Relaxed crystal structures

BaAg2MgV2O8 (P-3), relaxed in r2SCAN:
{"group": "P-3", "cell": {"a": 5.509, "c": 7.215}, "sites": [["Ag", "2d", "1/3", "2/3", 0.3174], ["Ba", "1a", 0, 0, 0], ["Mg", "1b", 0, 0, 0.5], ["V", "2d", "1/3", "2/3", 0.7489], ["O", "2d", "1/3", "2/3", 0.9815], ["O", "6g", 0.0897, 0.3332, 0.6757]]}
